Relaxed crystal structures

Al7C3N3 (P63mc), relaxed in r2SCAN:
{"group": "P6_3mc", "cell": {"a": 3.232, "c": 31.858}, "sites": [["Al", "2a", 0, 0, 0], ["Al", "2a", 0, 0, 0.1302], ["Al", "2a", 0, 0, 0.2807], ["Al", "2b", "1/3", "2/3", 0.0726], ["Al", "2b", "1/3", "2/3", 0.2019], ["Al", "2b", "1/3", "2/3", 0.3589], ["Al", "2b", "1/3", "2/3", 0.9206], ["C", "2a", 0, 0, 0.0601], ["C", "2a", 0, 0, 0.3888], ["C", "2b", "1/3", "2/3", 0.1409], ["N", "2a", 0, 0, 0.2231], ["N", "2b", "1/3", "2/3", 0.3012], ["N", "2b", "1/3", "2/3", 0.9773]]}

Hf2CN (R-3m), relaxed in r2SCAN:
{"group": "R-3m", "cell": {"a": 3.246, "c": 31.754}, "sites": [["Hf", "3a", 0, 0, 0], ["Hf", "3b", 0, 0, 0.5], ["Hf", "6c", 0, 0, 0.2508], ["C", "6c", 0, 0, 0.3765], ["N", "6c", 0, 0, 0.1268]]}

Hf4C3N (R-3m), relaxed in r2SCAN:
{"group": "R-3m", "cell": {"a": 3.266, "c": 31.946}, "sites": [["Hf", "6c", 0, 0, 0.1238], ["Hf", "6c", 0, 0, 0.3745], ["C", "3a", 0, 0, 0], ["C", "6c", 0, 0, 0.2482], ["N", "3b", 0, 0, 0.5]]}

SmThCN (R3m), relaxed in r2SCAN:
{"group": "R3m", "cell": {"a": 3.714, "c": 17.999}, "sites": [["Sm", "3a", 0, 0, 0], ["Th", "3a", 0, 0, 0.4995], ["C", "3a", 0, 0, 0.248], ["N", "3a", 0, 0, 0.7549]]}

Ti4Al2CN (P-3m1), relaxed in r2SCAN:
{"group": "P-3m1", "cell": {"a": 3.018, "c": 13.642}, "sites": [["Ti", "2d", "1/3", "2/3", 0.0851], ["Ti", "2d", "1/3", "2/3", 0.4159], ["Al", "2d", "1/3", "2/3", 0.748], ["C", "1a", 0, 0, 0], ["N", "1b", 0, 0, 0.5]]}

K5(CN2)3 (Im-3m), relaxed in r2SCAN:
{"group": "Im-3m", "cell": {"a": 7.958}, "sites": [["K", "2a", 0, 0, 0], ["K", "8c", 0.25, 0.25, 0.25], ["C", "6b", 0, 0.5, 0.5], ["N", "12e", 0.3451, 0, 0]]}
